Relaxed surfaces of CsSrAsTe3 (P21/c)

Miller indices refer to the conventional cell with roughly a = 10.5 Å, b = 9.1 Å, c = 9.8 Å, beta = 102.6°. A slab's termination, or an adsorbate's site, needn't be the most stable one. Unless it was free, the lattice is the bulk crystal's, which may come from another functional.

A (100) slab (8 As, 8 Cs, 8 Sr and 24 Te atoms), relaxed in r2SCAN+rVV10:
48
Lattice="9.1845 0 0 0 9.8188 0 0 0 34.8027" pbc="T T F"
Cs 0.404 1.838 8.279
Cs 4.189 6.747 8.279
Te 6.215 0.08 8.846
Te 7.561 4.989 8.846
Te 3.649 3.27 9.732
Te 0.944 8.18 9.732
As 4.018 0.702 10.067
As 0.574 5.611 10.067
Sr 6.501 3.592 11.635
Sr 7.276 8.502 11.635
Te 0.089 1.578 12.071
Te 4.503 6.487 12.071
Te 4.725 0.822 12.621
Te 9.052 5.731 12.621
Sr 2.632 3.72 12.968
Sr 1.96 8.629 12.968
As 8.631 1.629 14.653
As 5.146 6.538 14.653
Te 5.451 3.944 14.851
Te 8.325 8.853 14.851
Te 1.736 2.187 15.757
Te 2.856 7.097 15.757
Cs 5.187 0.327 16.468
Cs 8.589 5.236 16.468
Cs 3.997 4.415 18.335
Cs 0.595 9.324 18.335
Te 7.449 2.555 19.046
Te 6.328 7.464 19.046
Te 3.733 0.798 19.952
Te 0.859 5.708 19.952
As 0.553 3.113 20.15
As 4.039 8.023 20.15
Sr 6.552 1.022 21.834
Sr 7.225 5.932 21.834
Te 4.459 3.92 22.182
Te 0.133 8.83 22.182
Te 9.096 3.164 22.732
Te 4.681 8.074 22.732
Sr 2.684 1.15 23.168
Sr 1.908 6.059 23.168
As 5.167 4.04 24.736
As 8.61 8.949 24.736
Te 5.536 1.472 25.071
Te 8.241 6.381 25.071
Te 2.969 4.662 25.956
Te 1.623 9.572 25.956
Cs 8.781 2.904 26.524
Cs 4.996 7.814 26.524

A (111) slab (12 As, 12 Cs, 12 Sr and 36 Te atoms), relaxed in r2SCAN+rVV10:
72
Lattice="13.4448 0 0 4.4205 13.2053 0 0 0 31.5208" pbc="T T F"
Te 3.283 8.866 8.38
Cs 4.355 5.204 8.551
Te 6.844 2.363 9.005
Sr 16.077 11.952 9.148
Te 12.617 11.743 9.28
Te 6.078 12.034 9.328
Cs 9.97 4.457 9.411
As 9.308 8.89 9.876
Te 12.484 1.757 10.108
Te 7.415 7.125 10.06
Sr 9.496 12.99 10.074
As 8.521 0.912 10.382
As 15.323 8.386 10.5
Te 11.462 7.694 10.764
Te 3.15 2.239 11.054
As 1.124 0.584 11.208
Sr 5.579 9.451 11.488
Te 3.469 6.816 11.894
Te 8.875 10.369 12.048
Te 15.751 10.54 12.034
Cs 13.821 4.734 12.062
Cs 6.351 4.183 12.544
Sr 12.406 10.44 12.464
Te 7.364 0.481 12.714
Te 10.155 4.443 13.411
Cs 11.346 0.832 13.689
Sr 9.762 7.665 13.816
Te 13.249 7.728 14.437
Te 5.207 11.269 14.429
Cs 3.8 0.256 14.455
Te 6.388 7.533 14.529
Sr 3.145 8.612 14.765
As 3.071 4.495 15.042
Te 1.083 2.836 15.332
Te 10.752 10.526 15.442
As 9.036 4.079 15.742
As 6.915 9.811 15.779
Te 5.199 3.364 16.079
Te 14.867 11.054 16.189
As 12.88 9.394 16.479
Sr 12.806 5.277 16.756
Te 9.563 6.356 16.992
Cs 7.731 0.429 17.066
Te 10.743 2.62 17.092
Te 2.701 6.161 17.084
Sr 6.189 6.225 17.705
Cs 4.604 13.057 17.832
Te 5.795 9.447 18.11
Te 4.166 0.204 18.807
Cs 9.6 9.707 18.976
Sr 3.545 3.45 19.057
Te 13.645 3.35 19.487
Te 7.076 3.521 19.473
Cs 15.574 9.155 19.459
Te 12.482 7.074 19.627
Sr 10.371 4.439 20.033
As 10.406 0.101 20.313
Te 12.801 11.65 20.466
Te 4.489 6.196 20.757
As 14.073 5.503 21.021
As 7.43 12.977 21.139
Sr 6.455 0.9 21.447
Te 16.912 12.132 21.413
Te 8.536 6.765 21.461
As 6.642 5 21.645
Cs 5.981 9.433 22.11
Te 9.872 1.856 22.192
Te 3.334 2.146 22.241
Sr 13.319 1.937 22.373
Te 9.107 11.526 22.516
Cs 11.595 8.686 22.969
Te 12.667 5.024 23.141

A (11-1) slab (8 As, 8 Cs, 8 Sr and 24 Te atoms), relaxed in r2SCAN+rVV10 with the first 18 atoms held:
48
Lattice="12.4951 0 0 -5.721 12.1669 0 0 0 27.519" pbc="T T F"
Sr -2.805 6.003 11.771
As -2.677 10.144 11.859
Te 6.871 4.166 12.245
Sr 5.665 11.649 12.274
Cs 3.762 1.985 12.533
Te 1.419 5.114 12.491
Te 7.686 8.707 12.533
Te 10.547 2.785 12.673
Cs 0.901 8.957 13.305
Cs 4.82 6.608 14.214
Te 0.896 0.614 14.846
Cs 7.68 1.414 14.986
Te -1.965 6.859 14.986
Te 4.302 10.452 15.028
Sr 0.056 3.917 15.245
Te -1.15 11.4 15.274
As 8.398 5.422 15.66
Sr -3.969 9.563 15.748
Cs -0.696 11.631 8.304
Te 5.089 3.079 8.72
Cs 2.299 5.981 8.912
Te 7.772 6.073 8.855
Te 4.753 12.062 8.926
Te -1.125 4.421 9.256
Sr 6.899 9.186 9.44
As 2.706 10.594 9.623
Sr 8.492 2.674 9.781
As 5.668 5.158 10.127
Te -1.447 8.536 10.217
Te -3.944 11.85 10.299
Te 4.009 8.761 10.974
As 0.18 3.21 11.163
Te 1.563 12.165 11.358
Te 4.158 3.401 16.161
As 11.262 0.19 16.356
Te 1.712 6.805 16.545
Te 9.665 3.716 17.22
Te 7.168 7.03 17.302
As 0.053 10.408 17.392
Sr 2.95 0.726 17.738
As 3.015 4.972 17.896
Sr -1.178 6.38 18.079
Te 6.846 11.145 18.263
Te 0.968 3.504 18.593
Cs 3.422 9.585 18.607
Te -2.051 9.493 18.664
Te 6.353 0.32 18.799
Cs 6.417 3.935 19.215

A (011) slab (8 As, 8 Cs, 8 Sr and 24 Te atoms), relaxed in r2SCAN+rVV10 with the first 22 atoms held:
48
Lattice="10.4674 0 0 2.381 13.2323 0 0 0 31.3036" pbc="T T F"
Cs 9.696 4.131 13.459
Te 6.427 6.082 13.603
Sr 3.412 7.647 13.587
Sr 3.483 0.703 13.904
Te 6.549 1.915 13.989
Te 3.1 4.125 14.134
As 6.777 9.949 14.302
Te 4.29 10.889 14.288
Cs 10.887 11.565 14.306
Te 10.814 7.688 14.802
As 5.586 4.077 15.073
As 10.586 1.333 16.23
Te 7.739 10.954 16.502
Cs 7.667 7.078 16.997
Te 3.796 7.753 17.015
As 11.777 8.693 17.002
Te 2.605 1.285 17.169
Te 9.624 3.495 17.315
Sr 2.222 4.707 17.4
Sr 4.674 10.995 17.716
Te 12.126 12.561 17.701
Cs 6.477 1.279 17.845
Te 3.507 13.087 8.202
As 2.472 8.028 9.642
Cs 8.031 0.026 9.821
As 1.58 1.764 9.851
Te 4.141 1.483 10.507
Te 4.975 8.007 10.494
Te 1.569 5.929 10.925
Sr 4.513 11.48 10.858
Te 12.021 9.978 11.082
Sr 4.532 4.63 11.279
Cs 8.809 8.068 11.307
Te 0.549 0.882 12.175
Te 7.59 11.509 12.334
Te 10.963 7.134 18.969
Te 5.156 4.528 19.128
Sr 1.173 0.78 20.024
Cs 9.745 10.575 19.996
Te 6.533 8.664 20.221
Sr 3.574 7.163 20.445
Te 6.517 12.713 20.378
Te 1.564 3.927 20.796
Te 3.112 10.635 20.81
As 4.126 3.646 21.453
Cs 8.141 5.384 21.483
As 5.614 10.614 21.662
Te 4.579 5.555 23.101
